Relaxed structures: Mg4Ag8Ga4OF27

A second O atom was put on F sites at different distances from the first, in O-doped MgAg2GaF7. All runs used one cell of 44 atoms, in which the atoms and the lattice relaxed.

Mg4Ag8Ga4OF27 (Pm), spin-polarized, relaxed in r2SCAN:
{"group": "Pm", "cell": {"a": 7.571, "b": 7.242, "c": 10.209, "beta": 90.26}, "sites": [["Ag", "1a", 0.9957, 0, 0.9967], ["Ag", "1a", 0.9962, 0, 0.4874], ["Ag", "1b", 0.4958, 0.5, 0.5058], ["Ag", "1b", 0.5041, 0.5, 0.0176], ["Ag", "2c", 0.267, 0.2502, 0.7547], ["Ag", "2c", 0.7618, 0.2307, 0.2415], ["F", "1a", 0.1522, 0, 0.2455], ["F", "1a", 0.264, 0, 0.6005], ["F", "1a", 0.2842, 0, 0.9313], ["F", "1a", 0.7019, 0, 0.4194], ["F", "1a", 0.8446, 0, 0.7552], ["F", "1b", 0.1984, 0.5, 0.5856], ["F", "1b", 0.2338, 0.5, 0.9023], ["F", "1b", 0.3463, 0.5, 0.2533], ["F", "1b", 0.6508, 0.5, 0.7526], ["F", "1b", 0.7675, 0.5, 0.3858], ["F", "1b", 0.7988, 0.5, 0.0841], ["F", "2c", 0.0594, 0.313, 0.374], ["F", "2c", 0.0933, 0.309, 0.1017], ["F", "2c", 0.4067, 0.1901, 0.3982], ["F", "2c", 0.4451, 0.1868, 0.1286], ["F", "2c", 0.5563, 0.1865, 0.6256], ["F", "2c", 0.5768, 0.1904, 0.8916], ["F", "2c", 0.899, 0.3105, 0.5983], ["F", "2c", 0.9402, 0.3119, 0.8752], ["Ga", "1a", 0.4845, 0, 0.5081], ["Ga", "1a", 0.5233, 0, 0.0118], ["Ga", "1b", 0.0126, 0.5, 0.9919], ["Ga", "1b", 0.9834, 0.5, 0.4899], ["Mg", "2c", 0.2513, 0.2498, 0.2498], ["Mg", "2c", 0.7478, 0.2506, 0.7503], ["O", "1a", 0.7525, 0, 0.0959]]}

Mg4Ag8Ga4OF27 (Pm), spin-polarized, relaxed in PBEsol:
{"group": "Pm", "cell": {"a": 7.59, "b": 7.244, "c": 10.201, "beta": 90.28}, "sites": [["Ag", "1a", 0.0011, 0, 0.0032], ["Ag", "1a", 0.9895, 0, 0.4857], ["Ag", "1b", 0.4943, 0.5, 0.5105], ["Ag", "1b", 0.5063, 0.5, 0.0226], ["Ag", "2c", 0.2661, 0.2479, 0.7558], ["Ag", "2c", 0.7645, 0.2335, 0.2384], ["F", "1a", 0.1546, 0, 0.2464], ["F", "1a", 0.2551, 0, 0.6014], ["F", "1a", 0.2896, 0, 0.9329], ["F", "1a", 0.6964, 0, 0.4196], ["F", "1a", 0.8433, 0, 0.7485], ["F", "1b", 0.1926, 0.5, 0.5844], ["F", "1b", 0.2426, 0.5, 0.8999], ["F", "1b", 0.3467, 0.5, 0.2544], ["F", "1b", 0.6519, 0.5, 0.752], ["F", "1b", 0.7618, 0.5, 0.376], ["F", "1b", 0.8031, 0.5, 0.0822], ["F", "2c", 0.0539, 0.3123, 0.3701], ["F", "2c", 0.0982, 0.3092, 0.0989], ["F", "2c", 0.4022, 0.1937, 0.4026], ["F", "2c", 0.4493, 0.1885, 0.132], ["F", "2c", 0.5483, 0.1866, 0.6304], ["F", "2c", 0.5852, 0.1923, 0.8972], ["F", "2c", 0.8891, 0.3096, 0.5917], ["F", "2c", 0.948, 0.312, 0.8699], ["Ga", "1a", 0.4795, 0, 0.5103], ["Ga", "1a", 0.5288, 0, 0.0155], ["Ga", "1b", 0.0181, 0.5, 0.988], ["Ga", "1b", 0.979, 0.5, 0.4868], ["Mg", "2c", 0.2518, 0.2502, 0.2505], ["Mg", "2c", 0.7483, 0.2501, 0.75], ["O", "1a", 0.7562, 0, 0.105]]}

Mg4Ag8Ga4OF27 (Pm), spin-polarized, relaxed in r2SCAN+rVV10:
{"group": "Pm", "cell": {"a": 7.521, "b": 7.212, "c": 10.16, "beta": 90.26}, "sites": [["Ag", "1a", 0.9961, 0, 0.4838], ["Ag", "1a", 0.9977, 0, 0.9959], ["Ag", "1b", 0.4961, 0.5, 0.509], ["Ag", "1b", 0.5051, 0.5, 0.0195], ["Ag", "2c", 0.2645, 0.2497, 0.7547], ["Ag", "2c", 0.7618, 0.2308, 0.242], ["F", "1a", 0.1513, 0, 0.2456], ["F", "1a", 0.2603, 0, 0.6012], ["F", "1a", 0.2854, 0, 0.9315], ["F", "1a", 0.7003, 0, 0.4198], ["F", "1a", 0.8465, 0, 0.7555], ["F", "1b", 0.197, 0.5, 0.5855], ["F", "1b", 0.2372, 0.5, 0.9017], ["F", "1b", 0.3482, 0.5, 0.2535], ["F", "1b", 0.65, 0.5, 0.7522], ["F", "1b", 0.7644, 0.5, 0.3845], ["F", "1b", 0.8005, 0.5, 0.084], ["F", "2c", 0.0577, 0.3134, 0.3722], ["F", "2c", 0.0955, 0.3079, 0.1004], ["F", "2c", 0.4048, 0.1914, 0.3997], ["F", "2c", 0.4469, 0.1866, 0.1301], ["F", "2c", 0.5541, 0.1863, 0.6274], ["F", "2c", 0.5779, 0.1918, 0.8925], ["F", "2c", 0.8969, 0.3091, 0.5968], ["F", "2c", 0.9428, 0.3119, 0.8734], ["Ga", "1a", 0.4824, 0, 0.5091], ["Ga", "1a", 0.5252, 0, 0.0123], ["Ga", "1b", 0.0146, 0.5, 0.9911], ["Ga", "1b", 0.9816, 0.5, 0.4892], ["Mg", "2c", 0.2517, 0.25, 0.2499], ["Mg", "2c", 0.748, 0.2504, 0.7503], ["O", "1a", 0.755, 0, 0.0963]]}

Mg4Ag8Ga4OF27 (Pm), spin-polarized, relaxed in HSE06:
{"group": "Pm", "cell": {"a": 7.643, "b": 7.307, "c": 10.323, "beta": 90.14}, "sites": [["Ag", "1a", 0.9866, 0, 0.9988], ["Ag", "1a", 0.9966, 0, 0.4973], ["Ag", "1b", 0.4946, 0.5, 0.4946], ["Ag", "1b", 0.5013, 0.5, 0.0116], ["Ag", "2c", 0.2675, 0.2506, 0.753], ["Ag", "2c", 0.7641, 0.2327, 0.2402], ["F", "1a", 0.1537, 0, 0.2433], ["F", "1a", 0.2741, 0, 0.5979], ["F", "1a", 0.2769, 0, 0.9307], ["F", "1a", 0.7074, 0, 0.4168], ["F", "1a", 0.8413, 0, 0.7579], ["F", "1b", 0.2052, 0.5, 0.5864], ["F", "1b", 0.2238, 0.5, 0.9033], ["F", "1b", 0.3427, 0.5, 0.2516], ["F", "1b", 0.6537, 0.5, 0.7546], ["F", "1b", 0.7763, 0.5, 0.3954], ["F", "1b", 0.7941, 0.5, 0.0858], ["F", "2c", 0.0663, 0.3131, 0.3794], ["F", "2c", 0.0878, 0.3113, 0.1049], ["F", "2c", 0.4118, 0.1863, 0.3938], ["F", "2c", 0.4407, 0.186, 0.1241], ["F", "2c", 0.5645, 0.1863, 0.6201], ["F", "2c", 0.5701, 0.1871, 0.8875], ["F", "2c", 0.9096, 0.313, 0.6056], ["F", "2c", 0.9312, 0.3109, 0.8819], ["Ga", "1a", 0.4914, 0, 0.5047], ["Ga", "1a", 0.515, 0, 0.0081], ["Ga", "1b", 0.0072, 0.5, 0.9947], ["Ga", "1b", 0.9898, 0.5, 0.4939], ["Mg", "2c", 0.2507, 0.249, 0.2496], ["Mg", "2c", 0.7472, 0.2512, 0.7503], ["O", "1a", 0.7451, 0, 0.0914]]}

Mg2Ag4Ga2OF13 (P1), close pair, spin-polarized, relaxed in r2SCAN:
44
Lattice="7.2151 -0.0208 0.0027 -0.0028 -0.0182 -7.5419 -0.0292 10.1917 0.0237" pbc="T T T"
Ag 7.155 4.969 -7.442
Ga 3.561 4.86 -7.325
F 2.198 8.831 -7.23
F 4.92 8.834 -7.058
F 2.168 5.975 -6.768
F 4.857 5.979 -6.545
F 7.104 7.501 -6.432
F 3.565 0.786 -6.12
O 7.1 1.113 -5.767
Mg 1.731 7.596 -5.756
Ag 5.364 2.385 -5.614
F 3.48 3.814 -5.642
Ag 1.611 2.388 -5.541
Mg 5.356 7.651 -5.529
F 6.955 4.248 -5.193
F 3.504 7.714 -4.893
F 1.167 9.027 -4.56
F 5.729 9.266 -4.418
F 1.312 6.342 -4.285
Ga 0.025 0.203 -3.973
F 5.859 6.503 -3.998
Ag 3.454 0.153 -3.796
O 1.52 1.312 -3.652
Ag 3.607 5.235 -3.672
Ga 7.189 5.211 -3.591
F 5.876 1.422 -3.397
F 1.365 4.084 -3.089
F 5.848 4.213 -2.792
F 3.663 2.737 -2.582
Ag 1.953 7.764 -2.319
F 0.022 9.52 -2.2
Mg 1.826 2.518 -2.006
F 0.237 6.179 -1.932
Mg 5.432 2.56 -1.84
F 3.788 9.082 -1.812
Ag 5.6 7.535 -1.533
F 3.69 5.852 -1.38
F 0.045 2.438 -1.19
F 2.293 0.922 -0.924
F 5.021 0.98 -0.747
F 2.245 3.651 -0.351
F 4.975 3.691 -0.241
Ga 3.606 10.035 -0.161
Ag 0.081 0.087 -0.067

Mg2Ag4Ga2OF13 (P1), close pair, spin-polarized, relaxed in PBEsol:
44
Lattice="7.213 -0.0227 0.0066 -0.0068 -0.0087 -7.5437 -0.0318 10.2127 0.0108" pbc="T T T"
Ag 7.067 5.097 -7.421
Ga 3.541 4.847 -7.3
F 2.183 8.829 -7.288
F 4.927 8.834 -7.081
F 2.125 5.956 -6.773
F 4.8 5.983 -6.471
F 7.071 7.469 -6.43
F 3.562 0.767 -6.136
O 7.105 1.143 -5.799
Mg 1.718 7.609 -5.795
Ag 1.613 2.389 -5.571
Ag 5.363 2.371 -5.633
F 3.477 3.787 -5.599
Mg 5.337 7.686 -5.501
F 6.935 4.284 -5.193
F 3.473 7.794 -4.901
F 1.097 9.035 -4.611
F 5.672 9.345 -4.429
F 1.338 6.362 -4.291
Ga 0.016 0.238 -3.997
F 5.853 6.556 -3.953
Ag 3.39 0.09 -3.828
O 1.561 1.305 -3.696
Ag 3.603 5.223 -3.627
Ga -0.019 5.266 -3.592
F 5.891 1.491 -3.428
F 1.367 4.095 -3.095
F 5.854 4.275 -2.737
F 3.672 2.788 -2.573
Ag 1.953 7.861 -2.418
F 0.022 9.576 -2.219
Mg 1.838 2.514 -2.026
F 0.3 6.237 -1.929
F 3.836 9.056 -1.852
Mg 5.439 2.581 -1.835
F 3.714 5.834 -1.353
Ag 5.623 7.48 -1.446
F 0.059 2.426 -1.215
F 2.308 0.888 -0.978
F 5.024 0.971 -0.77
F 2.247 3.599 -0.308
F 5.001 3.688 -0.196
Ga 3.613 10.026 -0.198
Ag 0.086 0.147 -0.102

Mg2Ag4Ga2OF13 (P1), close pair, spin-polarized, relaxed in r2SCAN+rVV10:
44
Lattice="7.1753 -0.0221 0.0037 -0.0038 -0.0165 -7.473 -0.0311 10.1362 0.0214" pbc="T T T"
Ag 7.1 4.902 -7.381
Ga 3.536 4.828 -7.243
F 2.175 8.743 -7.241
F 4.881 8.792 -6.957
F 2.121 5.93 -6.742
F 4.805 5.935 -6.417
F 7.031 7.445 -6.409
F 3.469 0.776 -6.087
Mg 1.703 7.55 -5.75
O 7.016 1.111 -5.733
F 3.41 3.795 -5.559
Ag 5.268 2.35 -5.525
Ag 1.55 2.402 -5.535
Mg 5.314 7.615 -5.441
F 6.832 4.234 -5.12
F 3.453 7.687 -4.837
F 1.125 8.985 -4.587
F 5.656 9.243 -4.362
F 1.295 6.304 -4.29
Ga 0.022 0.213 -3.95
F 5.831 6.516 -3.895
Ag 3.432 0.142 -3.767
O 1.526 1.31 -3.654
Ag 3.592 5.23 -3.629
Ga 7.152 5.2 -3.538
F 5.865 1.445 -3.348
F 1.366 4.054 -3.095
F 5.829 4.246 -2.668
F 3.663 2.744 -2.577
Ag 2.014 7.747 -2.377
F 0.048 9.454 -2.198
Mg 1.827 2.5 -2.015
F 0.344 6.158 -1.896
Mg 5.411 2.558 -1.799
F 3.864 9.01 -1.819
F 3.718 5.821 -1.351
Ag 5.656 7.456 -1.405
F 0.063 2.43 -1.159
F 2.288 0.88 -0.992
F 5.005 0.98 -0.722
F 2.246 3.602 -0.354
F 4.952 3.649 -0.186
Ga 3.587 9.964 -0.187
Ag 0.083 0.074 -0.078

Mg2Ag4Ga2OF13 (P1), close pair, spin-polarized, relaxed in HSE06:
44
Lattice="7.2827 -0.0134 0.0101 -0.0105 -0.0153 -7.6481 -0.0187 10.3127 0.0198" pbc="T T T"
Ag 0.083 0.117 -7.645
Ga 3.597 4.988 -7.504
Ag 7.251 5.144 -7.546
F 4.979 9.002 -7.146
F 2.208 9.078 -7.148
F 2.249 6.178 -6.929
F 4.932 6.105 -6.77
F 7.224 7.658 -6.45
F 3.675 0.858 -6.149
O 7.233 1.071 -5.771
Ag 5.496 2.462 -5.756
F 3.485 3.938 -5.85
Mg 1.781 7.705 -5.754
Mg 5.421 7.733 -5.667
Ag 1.667 2.357 -5.413
F 7.148 4.272 -5.337
F 3.589 7.791 -4.984
F 1.229 9.088 -4.456
F 5.873 9.265 -4.42
F 1.347 6.371 -4.335
F 5.912 6.467 -4.197
Ga 0.021 0.135 -3.951
Ag 3.52 0.135 -3.82
Ag 3.652 5.176 -3.755
Ga 7.259 5.226 -3.71
O 1.482 1.284 -3.593
F 5.912 1.352 -3.441
F 1.353 4.079 -3.167
F 5.915 4.136 -3.011
F 3.672 2.708 -2.614
Ag 1.882 7.749 -2.152
F 0.081 6.195 -2.052
F -0.004 9.644 -2.141
Mg 1.83 2.566 -1.978
Mg 5.472 2.571 -1.897
Ag 5.532 7.748 -1.866
F 3.655 9.232 -1.724
F 3.718 5.976 -1.479
F 0.018 2.443 -1.229
F 2.307 1.033 -0.783
F 5.041 1.008 -0.753
F 2.246 3.863 -0.488
F 5 3.803 -0.36
Ga 3.643 10.212 -0.083

Mg2Ag4Ga2OF13 (Pm), middle pair, spin-polarized, relaxed in r2SCAN:
{"group": "Pm", "cell": {"a": 7.566, "b": 7.232, "c": 10.135, "beta": 90.0}, "sites": [["Ag", "1a", 0.9872, 0, 0.0002], ["Ag", "1a", 0.9872, 0, 0.5001], ["Ag", "1b", 0.4982, 0.5, 0.4997], ["Ag", "1b", 0.4984, 0.5, 0.0001], ["Ag", "2c", 0.2691, 0.2421, 0.25], ["Ag", "2c", 0.7506, 0.232, 0.75], ["F", "1a", 0.1562, 0, 0.7499], ["F", "1a", 0.2784, 0, 0.4216], ["F", "1a", 0.2787, 0, 0.0783], ["F", "1a", 0.8484, 0, 0.2499], ["F", "1b", 0.2126, 0.5, 0.4034], ["F", "1b", 0.2131, 0.5, 0.0967], ["F", "1b", 0.3448, 0.5, 0.7499], ["F", "1b", 0.6436, 0.5, 0.2499], ["F", "1b", 0.7813, 0.5, 0.6074], ["F", "1b", 0.7818, 0.5, 0.8928], ["F", "2c", 0.0746, 0.311, 0.6135], ["F", "2c", 0.0751, 0.3109, 0.8868], ["F", "2c", 0.4289, 0.1944, 0.616], ["F", "2c", 0.4292, 0.1943, 0.8837], ["F", "2c", 0.5717, 0.1857, 0.3862], ["F", "2c", 0.572, 0.1858, 0.1135], ["F", "2c", 0.915, 0.3135, 0.3897], ["F", "2c", 0.9156, 0.3135, 0.1106], ["Ga", "1a", 0.5133, 0, 0.5105], ["Ga", "1a", 0.5135, 0, 0.9894], ["Ga", "1b", 0.9978, 0.5, 0.5017], ["Ga", "1b", 0.9982, 0.5, 0.9985], ["Mg", "2c", 0.2498, 0.2503, 0.75], ["Mg", "2c", 0.7463, 0.2503, 0.25], ["O", "1a", 0.7355, 0, 0.608], ["O", "1a", 0.7358, 0, 0.892]]}

Mg2Ag4Ga2OF13 (Pm), middle pair, spin-polarized, relaxed in PBEsol:
{"group": "Pm", "cell": {"a": 7.542, "b": 7.235, "c": 10.177, "beta": 90.01}, "sites": [["Ag", "1a", 0.9863, 0, 0.5023], ["Ag", "1a", 0.9869, 0, 0.9974], ["Ag", "1b", 0.498, 0.5, 0.4997], ["Ag", "1b", 0.4983, 0.5, 0.9997], ["Ag", "2c", 0.2704, 0.2404, 0.25], ["Ag", "2c", 0.7522, 0.2313, 0.75], ["F", "1a", 0.157, 0, 0.7501], ["F", "1a", 0.2725, 0, 0.4223], ["F", "1a", 0.2733, 0, 0.0773], ["F", "1a", 0.8474, 0, 0.2502], ["F", "1b", 0.2146, 0.5, 0.4024], ["F", "1b", 0.2156, 0.5, 0.0981], ["F", "1b", 0.3461, 0.5, 0.7498], ["F", "1b", 0.6433, 0.5, 0.2499], ["F", "1b", 0.7788, 0.5, 0.6083], ["F", "1b", 0.7797, 0.5, 0.8922], ["F", "2c", 0.0741, 0.3104, 0.6136], ["F", "2c", 0.0751, 0.3104, 0.8871], ["F", "2c", 0.4307, 0.1955, 0.6157], ["F", "2c", 0.4315, 0.1954, 0.8837], ["F", "2c", 0.568, 0.1863, 0.3853], ["F", "2c", 0.5688, 0.1864, 0.1141], ["F", "2c", 0.9151, 0.3121, 0.3903], ["F", "2c", 0.9163, 0.3121, 0.1104], ["Ga", "1a", 0.5149, 0, 0.5108], ["Ga", "1a", 0.5154, 0, 0.9889], ["Ga", "1b", 0.9978, 0.5, 0.5016], ["Ga", "1b", 0.9986, 0.5, 0.9989], ["Mg", "2c", 0.2507, 0.2506, 0.75], ["Mg", "2c", 0.7458, 0.2502, 0.25], ["O", "1a", 0.7388, 0, 0.608], ["O", "1a", 0.7394, 0, 0.8917]]}

Mg2Ag4Ga2OF13 (Pm), middle pair, spin-polarized, relaxed in r2SCAN+rVV10:
{"group": "Pm", "cell": {"a": 7.507, "b": 7.205, "c": 10.099, "beta": 90.0}, "sites": [["Ag", "1a", 0.9878, 0, 0.9997], ["Ag", "1a", 0.988, 0, 0.5001], ["Ag", "1b", 0.4988, 0.5, 0.5007], ["Ag", "1b", 0.4988, 0.5, 0.999], ["Ag", "2c", 0.2661, 0.2408, 0.75], ["Ag", "2c", 0.7511, 0.233, 0.25], ["F", "1a", 0.1551, 0, 0.2501], ["F", "1a", 0.2769, 0, 0.9221], ["F", "1a", 0.2771, 0, 0.5778], ["F", "1a", 0.8502, 0, 0.7501], ["F", "1b", 0.2137, 0.5, 0.9025], ["F", "1b", 0.2139, 0.5, 0.5976], ["F", "1b", 0.3468, 0.5, 0.25], ["F", "1b", 0.6421, 0.5, 0.75], ["F", "1b", 0.7806, 0.5, 0.1077], ["F", "1b", 0.7809, 0.5, 0.3924], ["F", "2c", 0.0747, 0.3105, 0.1135], ["F", "2c", 0.0749, 0.3105, 0.3866], ["F", "2c", 0.4296, 0.195, 0.1161], ["F", "2c", 0.4298, 0.195, 0.3838], ["F", "2c", 0.5706, 0.186, 0.8857], ["F", "2c", 0.5708, 0.1861, 0.6142], ["F", "2c", 0.9155, 0.313, 0.8893], ["F", "2c", 0.9158, 0.3129, 0.6109], ["Ga", "1a", 0.5142, 0, 0.0107], ["Ga", "1a", 0.5143, 0, 0.4893], ["Ga", "1b", 0.9982, 0.5, 0.0016], ["Ga", "1b", 0.9983, 0.5, 0.4986], ["Mg", "2c", 0.2502, 0.2503, 0.25], ["Mg", "2c", 0.7459, 0.2501, 0.75], ["O", "1a", 0.7371, 0, 0.108], ["O", "1a", 0.7372, 0, 0.3919]]}

Mg2Ag4Ga2OF13 (Pm), far pair, relaxed in r2SCAN:
{"group": "Pm", "cell": {"a": 7.368, "b": 7.344, "c": 10.197, "beta": 92.13}, "sites": [["Ag", "1a", 0.0209, 0, 0.6169], ["Ag", "1a", 0.9716, 0, 0.9754], ["Ag", "1b", 0.4952, 0.5, 0.0185], ["Ag", "1b", 0.4992, 0.5, 0.4932], ["Ag", "2c", 0.2546, 0.2491, 0.7514], ["Ag", "2c", 0.7759, 0.2142, 0.245], ["F", "1a", 0.1564, 0, 0.2357], ["F", "1a", 0.2514, 0, 0.9106], ["F", "1a", 0.2661, 0, 0.514], ["F", "1a", 0.7641, 0, 0.4486], ["F", "1b", 0.2128, 0.5, 0.6015], ["F", "1b", 0.2184, 0.5, 0.9086], ["F", "1b", 0.3479, 0.5, 0.255], ["F", "1b", 0.6217, 0.5, 0.7424], ["F", "1b", 0.779, 0.5, 0.3856], ["F", "1b", 0.7842, 0.5, 0.1013], ["F", "2c", 0.079, 0.3084, 0.1118], ["F", "2c", 0.0837, 0.3119, 0.3896], ["F", "2c", 0.4284, 0.1869, 0.1113], ["F", "2c", 0.477, 0.1887, 0.3657], ["F", "2c", 0.5457, 0.182, 0.6188], ["F", "2c", 0.5482, 0.1869, 0.879], ["F", "2c", 0.9004, 0.3196, 0.6082], ["F", "2c", 0.9117, 0.3251, 0.8855], ["Ga", "1a", 0.5081, 0, 0.0028], ["Ga", "1a", 0.5173, 0, 0.4892], ["Ga", "1b", 0.9933, 0.5, 0.4939], ["Ga", "1b", 0.9987, 0.5, 0.0043], ["Mg", "2c", 0.2571, 0.2457, 0.2528], ["Mg", "2c", 0.7323, 0.2563, 0.7515], ["O", "1a", 0.7476, 0, 0.0827], ["O", "1a", 0.8582, 0, 0.778]]}

Mg2Ag4Ga2OF13 (Pm), far pair, relaxed in PBEsol:
{"group": "Pm", "cell": {"a": 7.337, "b": 7.358, "c": 10.221, "beta": 92.22}, "sites": [["Ag", "1a", 0.0267, 0, 0.0239], ["Ag", "1a", 0.9688, 0, 0.3758], ["Ag", "1b", 0.5015, 0.5, 0.5057], ["Ag", "1b", 0.5049, 0.5, 0.9775], ["Ag", "2c", 0.2228, 0.2095, 0.754], ["Ag", "2c", 0.7471, 0.2504, 0.2462], ["F", "1a", 0.2355, 0, 0.5471], ["F", "1a", 0.742, 0, 0.494], ["F", "1a", 0.7474, 0, 0.0889], ["F", "1a", 0.8441, 0, 0.7677], ["F", "1b", 0.2178, 0.5, 0.9005], ["F", "1b", 0.2275, 0.5, 0.6168], ["F", "1b", 0.3776, 0.5, 0.2594], ["F", "1b", 0.6523, 0.5, 0.7434], ["F", "1b", 0.7751, 0.5, 0.0907], ["F", "1b", 0.7867, 0.5, 0.4], ["F", "2c", 0.0829, 0.3249, 0.1176], ["F", "2c", 0.1016, 0.3183, 0.3944], ["F", "2c", 0.4487, 0.1876, 0.1191], ["F", "2c", 0.4624, 0.1818, 0.3789], ["F", "2c", 0.5211, 0.1899, 0.6336], ["F", "2c", 0.5689, 0.1883, 0.8874], ["F", "2c", 0.9212, 0.3079, 0.8894], ["F", "2c", 0.9225, 0.3116, 0.6139], ["Ga", "1a", 0.4847, 0, 0.5096], ["Ga", "1a", 0.4894, 0, 0.9957], ["Ga", "1b", 0.0008, 0.5, 0.9968], ["Ga", "1b", 0.0099, 0.5, 0.508], ["Mg", "2c", 0.2672, 0.2557, 0.2498], ["Mg", "2c", 0.7433, 0.2457, 0.7469], ["O", "1a", 0.139, 0, 0.2231], ["O", "1a", 0.249, 0, 0.9136]]}

Mg2Ag4Ga2OF13 (Pm), far pair, relaxed in r2SCAN+rVV10:
{"group": "Pm", "cell": {"a": 7.317, "b": 7.303, "c": 10.151, "beta": 92.28}, "sites": [["Ag", "1a", 0.0211, 0, 0.6158], ["Ag", "1a", 0.9737, 0, 0.9768], ["Ag", "1b", 0.4977, 0.5, 0.019], ["Ag", "1b", 0.4986, 0.5, 0.4944], ["Ag", "2c", 0.253, 0.2482, 0.7514], ["Ag", "2c", 0.7777, 0.2142, 0.2456], ["F", "1a", 0.1542, 0, 0.2343], ["F", "1a", 0.2531, 0, 0.9112], ["F", "1a", 0.2635, 0, 0.5086], ["F", "1a", 0.7661, 0, 0.4515], ["F", "1b", 0.2105, 0.5, 0.602], ["F", "1b", 0.2215, 0.5, 0.9075], ["F", "1b", 0.3486, 0.5, 0.2568], ["F", "1b", 0.6192, 0.5, 0.7437], ["F", "1b", 0.7768, 0.5, 0.3821], ["F", "1b", 0.7867, 0.5, 0.1013], ["F", "2c", 0.081, 0.3072, 0.1108], ["F", "2c", 0.0822, 0.3104, 0.3894], ["F", "2c", 0.4296, 0.1877, 0.1127], ["F", "2c", 0.48, 0.19, 0.3658], ["F", "2c", 0.5407, 0.1824, 0.6204], ["F", "2c", 0.549, 0.1881, 0.8804], ["F", "2c", 0.8951, 0.3194, 0.6062], ["F", "2c", 0.9147, 0.3248, 0.8836], ["Ga", "1a", 0.5086, 0, 0.0037], ["Ga", "1a", 0.5171, 0, 0.4897], ["Ga", "1b", 0.0011, 0.5, 0.0034], ["Ga", "1b", 0.9908, 0.5, 0.493], ["Mg", "2c", 0.2578, 0.2454, 0.2536], ["Mg", "2c", 0.7314, 0.2559, 0.7516], ["O", "1a", 0.7491, 0, 0.0843], ["O", "1a", 0.858, 0, 0.7777]]}

MgAg2GaF7 (Pm), relaxed in r2SCAN:
{"group": "Pm", "cell": {"a": 7.673, "b": 7.253, "c": 10.186, "beta": 90.01}, "sites": [["Ag", "1a", 0.0015, 0, 0.9884], ["Ag", "1a", 0.9958, 0, 0.4947], ["Ag", "1b", 0.4959, 0.5, 0.5054], ["Ag", "1b", 0.5016, 0.5, 0.0117], ["Ag", "2c", 0.2616, 0.2529, 0.7504], ["Ag", "2c", 0.7616, 0.2471, 0.2496], ["F", "1a", 0.1527, 0, 0.2499], ["F", "1a", 0.2735, 0, 0.5961], ["F", "1a", 0.2916, 0, 0.9116], ["F", "1a", 0.7067, 0, 0.4117], ["F", "1a", 0.7259, 0, 0.0944], ["F", "1a", 0.8433, 0, 0.7501], ["F", "1b", 0.2067, 0.5, 0.5883], ["F", "1b", 0.2259, 0.5, 0.9056], ["F", "1b", 0.3432, 0.5, 0.2499], ["F", "1b", 0.6526, 0.5, 0.75], ["F", "1b", 0.7735, 0.5, 0.4039], ["F", "1b", 0.7917, 0.5, 0.0883], ["F", "2c", 0.0646, 0.3134, 0.3794], ["F", "2c", 0.0821, 0.3099, 0.1077], ["F", "2c", 0.4143, 0.19, 0.3928], ["F", "2c", 0.4336, 0.1863, 0.1208], ["F", "2c", 0.5646, 0.1865, 0.6206], ["F", "2c", 0.5821, 0.1901, 0.8922], ["F", "2c", 0.9143, 0.31, 0.6072], ["F", "2c", 0.9336, 0.3137, 0.8792], ["Ga", "1a", 0.4914, 0, 0.5036], ["Ga", "1a", 0.5067, 0, 0.0044], ["Ga", "1b", 0.0067, 0.5, 0.9956], ["Ga", "1b", 0.9914, 0.5, 0.4964], ["Mg", "2c", 0.2492, 0.2495, 0.2499], ["Mg", "2c", 0.7492, 0.2505, 0.7501]]}

MgAg2GaF7 (Pm), relaxed in PBEsol:
{"group": "Pm", "cell": {"a": 7.687, "b": 7.249, "c": 10.211, "beta": 90.01}, "sites": [["Ag", "1a", 0.0004, 0, 0.02], ["Ag", "1a", 0.9959, 0, 0.5115], ["Ag", "1b", 0.4958, 0.5, 0.4886], ["Ag", "1b", 0.5005, 0.5, 0.9802], ["Ag", "2c", 0.2699, 0.2554, 0.2493], ["Ag", "2c", 0.7698, 0.2446, 0.7506], ["F", "1a", 0.1522, 0, 0.7469], ["F", "1a", 0.2684, 0, 0.402], ["F", "1a", 0.2927, 0, 0.0883], ["F", "1a", 0.704, 0, 0.5882], ["F", "1a", 0.7304, 0, 0.9054], ["F", "1a", 0.8413, 0, 0.2474], ["F", "1b", 0.204, 0.5, 0.4118], ["F", "1b", 0.2303, 0.5, 0.0946], ["F", "1b", 0.3415, 0.5, 0.7528], ["F", "1b", 0.6522, 0.5, 0.2531], ["F", "1b", 0.7684, 0.5, 0.5979], ["F", "1b", 0.7925, 0.5, 0.9115], ["F", "2c", 0.061, 0.314, 0.6227], ["F", "2c", 0.0822, 0.307, 0.894], ["F", "2c", 0.4114, 0.1931, 0.6045], ["F", "2c", 0.4361, 0.1858, 0.8771], ["F", "2c", 0.5609, 0.1861, 0.3773], ["F", "2c", 0.5823, 0.193, 0.106], ["F", "2c", 0.9114, 0.3069, 0.3955], ["F", "2c", 0.936, 0.3142, 0.1229], ["Ga", "1a", 0.4876, 0, 0.4958], ["Ga", "1a", 0.5084, 0, 0.9948], ["Ga", "1b", 0.0083, 0.5, 0.0051], ["Ga", "1b", 0.9877, 0.5, 0.5041], ["Mg", "2c", 0.2489, 0.2493, 0.7501], ["Mg", "2c", 0.7489, 0.2507, 0.2499]]}
